Relaxed crystal structures

Ir3Si2 (P-6m2), relaxed in r2SCAN:
{"group": "P-6m2", "cell": {"a": 4.006, "c": 5.394}, "sites": [["Ir", "2g", 0, 0, 0.2655], ["Ir", "1e", "2/3", "1/3", 0], ["Si", "1c", "1/3", "2/3", 0], ["Si", "1f", "2/3", "1/3", 0.5]]}

CsAu3Si2 (P6/mmm), relaxed in r2SCAN:
{"group": "P6/mmm", "cell": {"a": 6.865, "c": 3.307}, "sites": [["Cs", "1a", 0, 0, 0], ["Au", "3g", 0.5, 0, 0.5], ["Si", "2c", "1/3", "2/3", 0]]}
